Relaxed structures from a DFT study of a vacancy of O in free-standing monolayer SnO

They can include metastable forms and reference structures, such as a clean host or a free molecule. Learned potentials proposed many of the starting structures, and made any amorphous part.

A slab (O49Sn50), relaxed in HSE06:
99
Lattice="18.8887 0 0 0 18.8887 0 0 0 18" pbc="T T F"
Sn 5.708 1.848 7.739
Sn 9.628 1.761 7.767
Sn 13.372 1.852 7.818
Sn 1.681 2.028 7.774
Sn 5.772 5.512 7.778
Sn 1.864 5.642 7.818
Sn 9.51 5.62 7.79
Sn 13.114 5.828 7.827
Sn 5.693 9.393 7.846
Sn 9.285 9.561 7.83
Sn 9.285 13.367 7.837
Sn 9.497 16.98 7.801
Sn 5.52 17.163 7.804
Sn 17 2.027 7.914
Sn 16.865 5.868 7.852
Sn 2.026 9.322 7.889
Sn 17.052 9.436 7.912
Sn 13.082 9.605 7.863
Sn 17.152 13.08 7.93
Sn 1.95 13.173 7.908
Sn 13.24 13.18 7.879
Sn 5.523 13.361 7.861
Sn 13.382 16.841 7.855
Sn 17.065 16.899 7.925
Sn 1.697 17.106 7.883
O 3.685 1.937 8.727
O 7.697 1.77 8.836
O 7.496 17.103 8.829
O 16.951 0.004 8.931
O 9.608 3.641 8.89
O 13.212 3.844 8.852
O 3.863 5.498 8.893
O 18.821 5.736 8.896
O 5.779 7.377 8.911
O 9.379 7.583 8.864
O 15.044 9.535 8.926
O 5.615 11.384 8.888
O 11.226 13.284 8.906
O 1.845 15.162 8.944
O 11.467 16.883 8.929
O 13.396 18.752 8.928
O 1.598 0.266 8.986
O 11.516 1.764 8.985
O 5.771 3.619 8.989
O 1.776 3.787 9.038
O 16.759 4.034 8.976
O 7.682 5.5 8.968
O 14.907 5.92 9.018
O 13.011 7.783 9.011
O 0.147 9.332 9.011
O 11.1 9.643 9.002
O 2.06 11.207 9.015
O 9.203 11.521 8.977
O 15.222 13.09 8.988
O 7.341 13.445 9.031
O 5.459 15.363 8.989
O 3.54 17.252 8.99
O 9.592 18.786 9.011
O 5.602 0.097 9.056
O 11.296 5.719 9.079
O 2.015 7.419 9.063
O 3.928 9.299 9.103
O 7.477 9.463 9.117
O 0.166 13.078 9.136
O 13.318 14.964 9.106
O 17.154 14.951 9.069
O 9.369 15.207 9.08
O 15.243 16.824 9.1
O 15.096 1.938 9.169
O 16.947 7.65 9.171
O 17.132 11.216 9.163
O 13.128 11.403 9.156
O 3.754 13.295 9.174
O 18.85 17.037 9.236
Sn 7.604 0 10.092
Sn 3.645 0.2 10.097
Sn 7.694 3.623 10.081
Sn 3.798 3.692 10.072
Sn 11.405 3.727 10.108
Sn 18.702 3.767 10.099
Sn 7.585 7.464 10.124
Sn 7.422 15.304 10.142
Sn 11.487 18.782 10.122
Sn 18.718 0.178 10.195
Sn 14.969 3.924 10.168
Sn 3.912 7.371 10.153
Sn 0.043 7.478 10.201
Sn 11.18 7.674 10.151
Sn 14.962 7.717 10.196
Sn 0.16 11.188 10.245
Sn 3.858 11.285 10.207
Sn 15.121 11.3 10.218
Sn 7.409 11.45 10.165
Sn 11.154 11.468 10.171
Sn 15.216 14.957 10.229
Sn 11.334 15.09 10.165
Sn 3.663 15.276 10.186
Sn 15.148 18.854 10.191
Sn 0.075 15.052 10.261

A slab (O49Sn50), relaxed in HSE06:
99
Lattice="18.8887 0 0 0 18.8887 0 0 0 18" pbc="T T F"
Sn 5.728 1.82 7.746
Sn 9.622 1.734 7.762
Sn 13.353 1.836 7.806
Sn 1.715 2.027 7.792
Sn 5.809 5.521 7.782
Sn 1.906 5.623 7.818
Sn 9.509 5.622 7.791
Sn 13.104 5.807 7.819
Sn 16.875 5.825 7.844
Sn 5.707 9.399 7.843
Sn 9.311 9.573 7.831
Sn 9.318 13.352 7.834
Sn 13.404 16.838 7.843
Sn 9.506 16.939 7.795
Sn 5.526 17.126 7.811
Sn 17.02 2.03 7.905
Sn 2.026 9.294 7.886
Sn 17.066 9.394 7.9
Sn 13.106 9.586 7.855
Sn 17.17 13.067 7.918
Sn 1.939 13.158 7.907
Sn 13.285 13.17 7.87
Sn 5.517 13.342 7.86
Sn 17.088 16.92 7.917
Sn 1.715 17.102 7.887
O 3.727 1.921 8.758
O 13.19 3.823 8.843
O 7.505 17.053 8.83
O 16.982 0.032 8.939
O 7.709 1.737 8.852
O 9.6 3.629 8.87
O 3.92 5.504 8.903
O 18.843 5.698 8.869
O 5.81 7.403 8.91
O 9.393 7.598 8.858
O 15.065 9.498 8.921
O 5.612 11.379 8.903
O 11.28 13.276 8.891
O 1.84 15.152 8.942
O 11.483 16.856 8.912
O 13.392 18.742 8.924
O 1.632 0.257 8.997
O 11.5 1.742 8.984
O 5.81 3.61 8.97
O 16.77 4.009 8.997
O 7.7 5.513 8.996
O 14.902 5.881 9.004
O 13.021 7.759 9.001
O 0.148 9.286 9.014
O 11.133 9.642 9.001
O 2.041 11.184 9.006
O 9.244 11.528 8.997
O 15.259 13.08 8.997
O 7.354 13.424 9.004
O 17.169 14.962 9.036
O 5.457 15.325 8.999
O 3.553 17.226 9.002
O 9.595 18.744 8.997
O 5.622 0.058 9.058
O 15.087 1.93 9.137
O 1.842 3.792 9.056
O 11.288 5.71 9.081
O 2.033 7.39 9.072
O 3.926 9.291 9.087
O 7.502 9.487 9.109
O 17.148 11.185 9.135
O 13.172 11.387 9.143
O 0.159 13.068 9.144
O 13.365 14.965 9.09
O 9.394 15.171 9.091
O 15.27 16.847 9.091
O 16.954 7.598 9.159
O 3.735 13.271 9.172
O 18.862 17.046 9.237
Sn 3.672 0.178 10.112
Sn 7.711 3.609 10.082
Sn 3.848 3.691 10.081
Sn 11.392 3.71 10.101
Sn 18.741 3.757 10.097
Sn 7.607 7.485 10.128
Sn 11.193 7.669 10.147
Sn 7.436 15.266 10.14
Sn 7.619 18.847 10.093
Sn 11.488 18.753 10.113
Sn 18.748 0.175 10.202
Sn 14.959 3.902 10.158
Sn 0.052 7.433 10.194
Sn 3.937 7.371 10.154
Sn 14.973 7.68 10.184
Sn 0.159 11.16 10.239
Sn 3.846 11.269 10.204
Sn 15.151 11.275 10.209
Sn 7.426 11.454 10.165
Sn 11.198 11.466 10.169
Sn 15.251 14.965 10.217
Sn 11.372 15.073 10.155
Sn 3.657 15.251 10.191
Sn 15.156 18.862 10.18
Sn 0.074 15.049 10.254

A slab (O49Sn50, charge -1, net moment 1 μB), relaxed in HSE06:
99
Lattice="18.8887 0 0 0 18.8887 0 0 0 18" pbc="T T F"
Sn 16.756 16.711 7.626
Sn 9.55 2.004 7.845
Sn 13.444 2.038 7.824
Sn 12.976 13.056 7.827
Sn 1.708 16.98 7.831
Sn 13.196 16.988 7.806
Sn 17.133 1.782 7.859
Sn 5.545 1.86 7.864
Sn 5.506 5.551 7.872
Sn 9.39 5.574 7.85
Sn 1.906 5.811 7.906
Sn 13.359 5.755 7.882
Sn 9.295 9.282 7.854
Sn 13.124 9.356 7.884
Sn 5.704 9.477 7.866
Sn 17.061 9.574 7.917
Sn 2.049 9.65 7.906
Sn 16.899 13.126 7.87
Sn 9.426 13.248 7.858
Sn 1.984 13.344 7.863
Sn 5.83 13.392 7.857
Sn 5.721 17.157 7.88
Sn 9.556 17.205 7.861
Sn 1.665 1.797 7.967
Sn 17.186 5.835 7.959
O 16.484 18.691 8.283
O 18.637 16.605 8.592
O 13 14.983 8.839
O 13.373 0.118 8.893
O 7.561 1.964 8.874
O 11.528 2.059 8.94
O 1.774 3.821 8.899
O 11.368 5.677 8.903
O 5.593 7.479 8.924
O 9.328 11.22 8.883
O 5.826 11.46 8.932
O 14.842 13.02 8.897
O 0.037 13.25 8.912
O 9.524 15.27 8.908
O 3.567 1.785 8.996
O 15.309 2.075 9.018
O 7.395 5.494 8.951
O 15.286 5.834 9.044
O 2.031 7.783 9.037
O 11.144 9.244 8.985
O 15.083 9.49 8.962
O 0.142 9.673 9.002
O 3.965 13.388 8.974
O 5.848 15.286 9.023
O 3.849 17.07 8.977
O 7.691 17.228 9.015
O 5.67 0.111 9.126
O 9.598 0.217 9.063
O 5.473 3.65 9.089
O 9.481 3.799 9.121
O 13.408 3.94 9.053
O 17.241 3.994 9.102
O 9.282 7.359 9.062
O 17.141 7.777 9.137
O 7.475 9.338 9.132
O 3.95 9.598 9.118
O 12.976 11.156 9.073
O 2.074 11.515 9.102
O 7.687 13.344 9.128
O 16.757 14.817 9.136
O 1.958 15.171 9.06
O 14.935 16.758 9.054
O 11.429 17.155 9.073
O 1.7 18.705 9.146
O 3.684 5.651 9.152
O 0.172 5.924 9.197
O 13.238 7.568 9.15
O 16.976 11.384 9.183
O 11.152 13.121 9.15
Sn 15.254 18.798 9.972
Sn 11.531 0.174 10.145
Sn 14.88 14.918 10.147
Sn 18.748 15.143 10.077
Sn 7.627 0.169 10.174
Sn 3.612 3.684 10.196
Sn 7.49 3.713 10.165
Sn 11.468 3.855 10.159
Sn 15.314 3.878 10.197
Sn 7.424 7.404 10.177
Sn 11.254 7.448 10.183
Sn 3.836 7.629 10.219
Sn 15.183 7.664 10.228
Sn 11.133 11.185 10.185
Sn 14.966 11.294 10.185
Sn 7.583 11.351 10.178
Sn 0.086 11.502 10.204
Sn 3.963 11.524 10.19
Sn 11.303 15.147 10.151
Sn 3.848 15.248 10.16
Sn 7.686 15.295 10.175
Sn 3.67 18.845 10.216
Sn 0.102 3.937 10.281
Sn 0.149 7.819 10.254
Sn 0.065 0.647 10.374

A slab (O49Sn50, charge -1, net moment 1 μB), relaxed in HSE06:
99
Lattice="18.8887 0 0 0 18.8887 0 0 0 18" pbc="T T F"
Sn 1.596 1.977 7.681
Sn 17.104 1.967 7.824
Sn 1.836 5.672 7.755
Sn 16.922 5.835 7.799
Sn 2.067 9.418 7.784
Sn 5.786 9.365 7.825
Sn 13.015 9.538 7.848
Sn 16.959 9.499 7.797
Sn 2.039 13.146 7.794
Sn 17.021 13.088 7.807
Sn 5.671 13.358 7.842
Sn 1.732 17.077 7.844
Sn 9.57 1.806 7.899
Sn 5.574 1.886 7.863
Sn 13.439 1.858 7.885
Sn 5.668 5.451 7.855
Sn 9.506 5.506 7.869
Sn 13.206 5.704 7.878
Sn 9.332 9.42 7.865
Sn 13.118 13.226 7.859
Sn 9.319 13.423 7.878
Sn 17.059 16.918 7.892
Sn 13.396 16.959 7.901
Sn 9.472 17.116 7.873
Sn 5.487 17.219 7.87
O 18.848 6.054 8.662
O 3.579 1.951 8.832
O 0.101 9.452 8.809
O 5.803 11.366 8.839
O 7.608 1.827 8.95
O 5.738 7.346 8.93
O 9.405 7.426 8.946
O 2.073 7.58 8.938
O 14.947 9.578 8.865
O 9.262 11.458 8.895
O 0.134 13.066 8.864
O 15.052 13.077 8.893
O 1.979 15.041 8.864
O 7.462 17.192 8.896
O 17.081 18.881 8.945
O 1.534 0.218 8.966
O 11.52 1.795 9.031
O 1.592 3.769 8.957
O 13.318 3.781 8.991
O 16.997 3.973 8.952
O 7.611 5.438 8.984
O 3.737 5.508 8.969
O 13.063 7.68 8.988
O 16.875 7.746 9.047
O 4.011 9.392 9.012
O 2.095 11.245 9.002
O 11.171 13.355 9.025
O 17.019 14.861 9.016
O 5.518 15.358 8.979
O 18.869 16.762 8.997
O 11.467 17.025 8.964
O 13.449 18.827 9.049
O 5.635 3.64 9.15
O 9.579 3.634 9.082
O 11.368 5.61 9.088
O 15.016 5.827 9.074
O 7.551 9.356 9.143
O 11.096 9.501 9.089
O 17.022 11.273 9.074
O 12.983 11.39 9.073
O 3.899 13.218 9.068
O 7.457 13.47 9.097
O 13.265 15.052 9.062
O 9.381 15.336 9.101
O 15.259 16.874 9.146
O 3.53 17.216 9.061
O 5.516 0.128 9.156
O 15.23 1.931 9.161
O 9.543 18.874 9.153
Sn 0.034 7.615 10.042
Sn 3.587 3.702 10.13
Sn 3.86 7.452 10.117
Sn 0.116 11.251 10.088
Sn 3.944 11.295 10.139
Sn 15.031 11.321 10.137
Sn 7.507 11.403 10.148
Sn 0.067 14.96 10.101
Sn 3.697 15.202 10.149
Sn 7.518 0.054 10.191
Sn 3.505 0.187 10.155
Sn 7.594 3.635 10.196
Sn 11.463 3.693 10.203
Sn 15.17 3.868 10.194
Sn 7.563 7.376 10.152
Sn 11.241 7.548 10.182
Sn 15.003 7.712 10.151
Sn 11.124 11.426 10.175
Sn 15.175 14.955 10.187
Sn 11.333 15.202 10.191
Sn 7.44 15.36 10.17
Sn 11.503 18.854 10.202
Sn 15.276 18.883 10.229
Sn 18.752 0.355 10.319
Sn 18.74 3.603 10.266

A slab (O49Sn50), relaxed in HSE06:
99
Lattice="18.8887 0 0 0 18.8887 0 0 0 18" pbc="T T F"
Sn 5.731 1.956 7.733
Sn 1.711 1.765 7.767
Sn 13.382 1.943 7.812
Sn 9.643 2.043 7.76
Sn 5.527 5.524 7.802
Sn 9.514 5.715 7.797
Sn 9.3 9.314 7.834
Sn 9.292 13.111 7.827
Sn 5.703 13.286 7.847
Sn 16.875 16.815 7.848
Sn 13.115 16.852 7.821
Sn 1.885 17.044 7.815
Sn 9.518 17.059 7.786
Sn 5.794 17.17 7.776
Sn 17.007 1.758 7.918
Sn 1.704 5.572 7.884
Sn 13.405 5.846 7.854
Sn 17.078 5.779 7.928
Sn 5.524 9.32 7.863
Sn 1.954 9.512 7.917
Sn 13.265 9.508 7.878
Sn 17.175 9.608 7.938
Sn 13.095 13.074 7.858
Sn 17.072 13.256 7.914
Sn 2.04 13.37 7.897
O 3.707 1.861 8.717
O 7.717 2.037 8.832
O 7.508 5.59 8.819
O 13.215 18.839 8.844
O 9.619 0.157 8.875
O 16.961 3.787 8.93
O 13.411 3.93 8.921
O 11.491 5.809 8.924
O 1.851 7.517 8.944
O 11.248 9.4 8.896
O 5.62 11.293 8.892
O 15.06 13.154 8.921
O 9.387 15.09 8.855
O 5.798 15.3 8.905
O 18.839 16.953 8.881
O 3.893 17.19 8.893
O 1.799 0.011 9.035
O 5.797 0.184 8.981
O 11.526 2.036 8.98
O 1.608 3.515 8.987
O 9.609 3.912 9.005
O 3.545 5.427 8.991
O 5.461 7.32 8.991
O 7.348 9.233 9.022
O 15.248 9.6 8.994
O 9.214 11.151 8.98
O 2.065 11.483 9.02
O 11.11 13.029 8.995
O 0.163 13.37 9.021
O 13.015 14.895 9.004
O 14.905 16.762 9.011
O 7.698 17.18 8.975
O 16.766 18.636 8.981
O 5.617 3.704 9.055
O 15.257 5.858 9.107
O 9.386 7.481 9.085
O 13.343 7.726 9.105
O 17.17 7.728 9.069
O 7.488 13.208 9.117
O 3.94 13.385 9.108
O 2.038 15.276 9.071
O 11.299 16.96 9.079
O 15.106 1.848 9.166
O 18.861 5.636 9.239
O 3.754 9.389 9.182
O 0.178 9.605 9.157
O 13.148 11.282 9.159
O 17.154 11.479 9.165
O 16.957 15.045 9.173
Sn 18.717 0.026 10.095
Sn 3.822 0.106 10.066
Sn 11.411 0.069 10.101
Sn 7.714 0.178 10.075
Sn 3.66 3.593 10.096
Sn 7.621 3.806 10.087
Sn 11.504 3.909 10.116
Sn 7.433 7.381 10.138
Sn 11.186 15.001 10.144
Sn 7.6 15.212 10.123
Sn 18.728 3.606 10.195
Sn 15.16 3.823 10.189
Sn 3.666 7.403 10.188
Sn 11.357 7.599 10.161
Sn 15.235 7.728 10.232
Sn 7.418 11.225 10.165
Sn 11.169 11.211 10.168
Sn 3.866 11.399 10.212
Sn 15.139 11.392 10.219
Sn 14.969 14.968 10.191
Sn 0.056 15.222 10.203
Sn 3.934 15.317 10.155
Sn 14.971 18.75 10.164
Sn 0.086 7.624 10.267
Sn 0.175 11.505 10.255

A slab (O49Sn50, charge -2), relaxed in HSE06:
99
Lattice="18.8887 0 0 0 18.8887 0 0 0 18" pbc="T T F"
Sn 1.413 1.938 7.568
Sn 17.154 1.94 7.673
Sn 2.071 9.368 7.703
Sn 17.027 9.48 7.71
Sn 17.066 13.114 7.709
Sn 2.045 13.221 7.705
Sn 1.784 5.506 7.756
Sn 16.965 5.64 7.815
Sn 5.702 9.325 7.803
Sn 13.108 9.509 7.822
Sn 13.18 13.207 7.827
Sn 5.623 13.374 7.812
Sn 1.717 17.221 7.799
Sn 5.676 5.419 7.883
Sn 9.517 5.581 7.901
Sn 13.241 5.722 7.915
Sn 9.32 9.428 7.861
Sn 9.317 13.353 7.88
Sn 13.359 16.935 7.93
Sn 9.498 17.034 7.918
Sn 17.049 17.112 7.855
Sn 5.562 17.239 7.894
Sn 9.614 1.824 7.999
Sn 5.644 1.878 7.983
Sn 13.396 1.864 8.043
O 0.149 9.451 8.731
O 18.834 5.897 8.755
O 2.029 7.503 8.836
O 15.047 9.564 8.818
O 2.111 11.27 8.842
O 5.696 11.351 8.779
O 0.163 13.1 8.768
O 15.119 13.074 8.832
O 1.958 15.128 8.774
O 3.682 5.423 8.923
O 5.673 7.31 8.948
O 16.959 7.729 8.93
O 17.047 14.894 8.877
O 18.842 16.849 8.924
O 17.057 0.161 9.024
O 1.525 0.28 8.995
O 3.781 1.916 9.012
O 1.563 3.619 8.988
O 17.006 3.734 9.016
O 7.655 5.519 9.024
O 15.139 5.798 9.047
O 9.392 7.534 8.992
O 13.162 7.681 9.03
O 3.938 9.343 9.008
O 11.168 9.511 9.002
O 17.09 11.281 8.969
O 9.251 11.417 8.955
O 13.081 11.361 9.032
O 3.855 13.279 9.036
O 11.227 13.271 8.966
O 5.526 15.371 8.978
O 11.414 16.902 9.031
O 7.555 17.111 8.97
O 3.55 17.271 8.978
O 7.687 1.839 9.103
O 9.608 3.712 9.102
O 13.273 3.911 9.079
O 11.344 5.726 9.104
O 7.463 9.365 9.083
O 7.396 13.4 9.057
O 13.305 15.017 9.066
O 9.38 15.178 9.12
O 15.291 16.895 9.093
O 13.353 18.705 9.132
O 5.644 0.047 9.236
O 11.502 1.825 9.232
O 5.724 3.71 9.219
O 9.589 18.833 9.154
O 14.871 1.902 9.531
Sn 0.047 7.582 9.992
Sn 0.165 11.274 9.976
Sn 0.056 15.036 9.999
Sn 3.773 7.386 10.077
Sn 15.141 7.698 10.106
Sn 3.875 11.307 10.068
Sn 15.132 11.317 10.07
Sn 7.421 11.379 10.112
Sn 11.202 11.389 10.137
Sn 15.265 14.965 10.113
Sn 3.655 15.266 10.088
Sn 3.505 0.172 10.183
Sn 3.553 3.667 10.165
Sn 7.524 7.419 10.158
Sn 11.28 7.614 10.183
Sn 11.353 15.088 10.198
Sn 7.436 15.277 10.179
Sn 7.589 0.002 10.262
Sn 7.642 3.705 10.26
Sn 11.451 3.791 10.277
Sn 15.172 3.85 10.293
Sn 11.482 18.788 10.284
Sn 15.235 18.86 10.321
Sn 18.773 0.388 10.432
Sn 18.766 3.535 10.397

A slab (O49Sn50, charge -2), relaxed in HSE06:
99
Lattice="18.8887 0 0 0 18.8887 0 0 0 18" pbc="T T F"
Sn 1.443 1.985 7.564
Sn 17.183 1.991 7.638
Sn 1.863 5.527 7.708
Sn 2.045 9.312 7.702
Sn 17.008 9.394 7.704
Sn 17.081 13.102 7.701
Sn 1.973 13.197 7.706
Sn 16.929 5.635 7.751
Sn 5.711 9.366 7.804
Sn 13.12 9.509 7.814
Sn 13.274 13.227 7.821
Sn 5.554 13.368 7.81
Sn 17.087 17.187 7.839
Sn 1.708 17.263 7.805
Sn 5.766 5.448 7.905
Sn 9.491 5.603 7.932
Sn 13.143 5.681 7.911
Sn 9.347 9.509 7.865
Sn 9.352 13.371 7.885
Sn 9.485 16.963 7.937
Sn 13.393 16.962 7.924
Sn 5.526 17.191 7.911
Sn 9.569 1.753 8.029
Sn 13.301 1.849 8.036
Sn 5.7 1.854 8.013
O 18.852 5.913 8.574
O 0.115 9.343 8.732
O 1.893 15.129 8.746
O 15.041 9.502 8.837
O 2.042 11.208 8.826
O 5.648 11.378 8.815
O 0.119 13.073 8.816
O 17.07 14.956 8.79
O 3.802 5.445 8.912
O 2.065 7.449 8.86
O 5.742 7.378 8.948
O 16.901 7.615 8.92
O 17.089 11.205 8.926
O 15.2 13.076 8.874
O 11.322 13.305 8.928
O 1.553 0.342 8.999
O 17.107 0.259 9.017
O 3.852 1.934 9.048
O 1.641 3.685 8.98
O 17.016 3.768 8.999
O 15.042 5.727 8.998
O 9.403 7.621 8.976
O 13.112 7.656 8.999
O 3.925 9.337 8.987
O 11.204 9.574 9.005
O 13.154 11.378 9.016
O 9.297 11.493 8.999
O 3.754 13.25 9.027
O 7.373 13.409 8.997
O 5.448 15.321 9.001
O 11.442 16.859 9.004
O 18.848 16.927 8.957
O 7.517 17.018 8.971
O 3.51 17.261 9.003
O 9.566 3.677 9.076
O 13.155 3.867 9.081
O 7.704 5.576 9.133
O 7.487 9.465 9.074
O 13.41 15.051 9.051
O 15.346 16.988 9.089
O 13.333 18.714 9.149
O 7.695 1.764 9.185
O 5.821 3.71 9.205
O 11.269 5.727 9.168
O 9.401 15.136 9.191
O 9.559 18.73 9.182
O 5.639 18.88 9.25
O 11.43 1.764 9.266
O 14.873 1.928 9.412
Sn 0.036 7.473 9.964
Sn 0.127 11.201 9.973
Sn 0.033 15.074 9.985
Sn 3.825 7.392 10.076
Sn 15.088 7.626 10.089
Sn 3.815 11.288 10.064
Sn 15.167 11.285 10.07
Sn 7.416 11.432 10.115
Sn 11.272 11.438 10.135
Sn 15.336 15.02 10.095
Sn 3.579 15.243 10.089
Sn 3.514 0.182 10.197
Sn 3.602 3.7 10.161
Sn 15.145 3.847 10.245
Sn 7.559 7.508 10.18
Sn 11.265 7.652 10.187
Sn 11.418 15.077 10.196
Sn 7.406 15.221 10.19
Sn 15.261 0.033 10.29
Sn 7.672 3.691 10.301
Sn 11.378 3.761 10.298
Sn 11.464 18.728 10.299
Sn 7.57 18.799 10.295
Sn 18.801 0.457 10.436
Sn 18.795 3.606 10.359

A slab (O49Sn50, charge -2), relaxed in HSE06:
99
Lattice="18.8887 0 0 0 18.8887 0 0 0 18" pbc="T T F"
Sn 16.883 16.66 7.571
Sn 17.148 1.716 7.695
Sn 2.066 5.887 7.744
Sn 13.415 1.882 7.789
Sn 2.077 9.425 7.831
Sn 5.89 9.471 7.817
Sn 13.055 13.115 7.804
Sn 1.977 13.182 7.832
Sn 13.366 16.919 7.772
Sn 9.536 1.737 7.886
Sn 5.533 1.861 7.946
Sn 5.807 5.522 7.889
Sn 9.491 5.495 7.911
Sn 13.196 5.607 7.935
Sn 17.03 5.724 7.851
Sn 9.363 9.429 7.874
Sn 13.034 9.445 7.895
Sn 16.947 9.426 7.854
Sn 17.019 12.993 7.851
Sn 5.659 13.394 7.87
Sn 9.369 13.415 7.861
Sn 1.651 17.134 7.898
Sn 9.459 17.11 7.875
Sn 5.433 17.175 7.942
O 16.363 18.655 7.946
Sn 1.671 2.114 8.033
O 0.106 6.26 8.421
O 14.967 12.976 8.822
O 18.642 16.692 8.76
O 15.335 2.091 8.855
O 5.923 7.499 8.856
O 0.079 9.415 8.853
O 14.957 9.513 8.932
O 5.834 11.456 8.911
O 9.315 11.456 8.872
O 13.174 14.973 8.9
O 1.916 15.102 8.884
O 11.501 17.045 8.899
O 7.432 17.142 8.935
O 13.481 18.852 8.913
O 11.469 1.723 8.964
O 7.583 1.773 8.95
O 9.55 3.578 9.049
O 13.21 3.696 8.993
O 1.886 4.179 9.004
O 9.385 7.436 8.959
O 4.097 9.459 8.956
O 2.074 11.193 9.037
O 0.154 13.046 8.961
O 15.183 16.648 8.997
O 1.639 0.093 9.121
O 3.565 2.014 9.077
O 7.633 5.438 9.107
O 11.317 5.588 9.131
O 4.043 5.697 9.082
O 14.965 5.679 9.143
O 2.188 7.648 9.09
O 13.082 7.612 9.063
O 16.847 7.626 9.053
O 11.102 9.438 9.111
O 17.015 11.229 9.136
O 12.954 11.303 9.08
O 3.818 13.214 9.05
O 11.166 13.297 9.061
O 7.535 13.489 9.051
O 16.945 14.642 9.138
O 5.521 15.277 9.059
O 9.438 15.346 9.089
O 3.58 17.145 9.148
O 5.488 0.112 9.196
O 5.682 3.621 9.169
O 7.624 9.466 9.191
O 9.514 18.821 9.181
O 17.272 4.197 9.303
Sn 15.444 18.772 9.834
Sn 0.074 7.578 10.034
Sn 0.117 11.225 10.142
Sn 3.944 11.323 10.141
Sn 14.994 11.28 10.149
Sn 15.058 14.846 10.125
Sn 18.842 15.044 10.075
Sn 11.377 15.193 10.141
Sn 11.579 18.826 10.14
Sn 7.512 0.013 10.212
Sn 18.778 1.001 10.214
Sn 7.626 3.58 10.222
Sn 11.439 3.602 10.19
Sn 15.318 3.781 10.183
Sn 3.758 3.876 10.235
Sn 7.613 7.463 10.188
Sn 11.233 7.508 10.216
Sn 4.052 7.591 10.155
Sn 15.016 7.586 10.192
Sn 11.124 11.386 10.19
Sn 7.574 11.467 10.165
Sn 3.636 15.198 10.185
Sn 7.478 15.329 10.183
Sn 3.49 0.121 10.292
Sn 0.218 4.012 10.429

A slab (O49Sn50, charge +2), relaxed in rev-vdW-DF2:
99
Lattice="19.0771 0 0 0 19.0771 0 0 0 18" pbc="T T F"
Sn 17.108 1.842 7.646
Sn 1.969 1.971 7.648
Sn 13.199 1.795 7.79
Sn 5.878 2.02 7.794
Sn 13.44 5.64 7.822
Sn 5.747 5.688 7.803
Sn 9.682 5.739 7.797
Sn 5.716 9.405 7.808
Sn 1.889 9.497 7.769
Sn 9.598 9.5 7.841
Sn 13.431 9.593 7.822
Sn 17.064 9.639 7.784
Sn 2.014 13.255 7.786
Sn 5.646 13.301 7.823
Sn 9.477 13.392 7.841
Sn 17.189 13.395 7.769
Sn 13.36 13.486 7.807
Sn 9.394 17.153 7.797
Sn 13.329 17.202 7.802
Sn 5.637 17.255 7.826
Sn 9.539 1.908 7.868
Sn 1.696 5.709 7.869
Sn 17.196 5.695 7.869
Sn 1.881 17.199 7.872
Sn 17.381 17.181 7.87
O 15.258 1.769 8.705
O 3.818 2.046 8.707
O 3.571 5.583 8.942
O 7.715 5.732 8.859
O 13.528 7.569 8.929
O 17.097 7.653 8.89
O 18.979 9.601 8.894
O 5.697 11.319 8.941
O 13.379 11.573 8.942
O 0.099 13.292 8.895
O 1.981 15.24 8.893
O 5.55 15.325 8.931
O 11.362 17.159 8.859
O 15.505 17.308 8.941
O 5.717 0.159 9
O 17.532 0.232 8.986
O 1.674 0.364 9.016
O 17.401 3.451 9.013
O 1.543 3.582 8.986
O 13.361 3.657 8.994
O 9.645 3.867 9.009
O 11.6 5.709 9.031
O 1.749 7.624 9.003
O 3.8 9.385 8.969
O 7.636 9.418 8.99
O 11.566 9.545 9.01
O 1.96 11.341 8.992
O 9.537 11.446 9
O 17.119 11.552 8.993
O 7.51 13.348 9.012
O 11.439 13.474 8.989
O 15.277 13.507 8.968
O 17.328 15.267 9.004
O 7.478 17.185 9.033
O 9.434 19.026 9.008
O 11.385 1.809 9.105
O 7.694 2.006 9.107
O 5.745 3.888 9.11
O 15.401 5.48 9.058
O 5.66 7.456 9.071
O 9.665 7.605 9.059
O 15.252 9.624 9.141
O 3.826 13.27 9.143
O 9.411 15.287 9.059
O 13.416 15.434 9.071
O 3.676 17.414 9.06
O 13.332 19.003 9.107
O 18.938 5.725 9.293
O 0.138 17.167 9.295
Sn 15.29 0.027 10.128
Sn 3.802 0.212 10.133
Sn 15.274 3.604 10.129
Sn 3.786 3.788 10.13
Sn 0.001 11.446 10.133
Sn 7.591 0.02 10.233
Sn 11.489 3.796 10.23
Sn 7.731 3.921 10.216
Sn 3.731 7.544 10.177
Sn 7.684 7.553 10.179
Sn 11.579 7.624 10.193
Sn 15.296 7.655 10.197
Sn 18.965 7.786 10.208
Sn 3.832 11.302 10.204
Sn 7.592 11.385 10.16
Sn 11.484 11.506 10.159
Sn 15.246 11.59 10.204
Sn 0.112 15.107 10.21
Sn 3.782 15.238 10.199
Sn 7.498 15.269 10.194
Sn 11.392 15.338 10.178
Sn 15.346 15.347 10.177
Sn 11.347 18.971 10.215
Sn 19.011 3.877 10.353
Sn 0.063 19.016 10.354
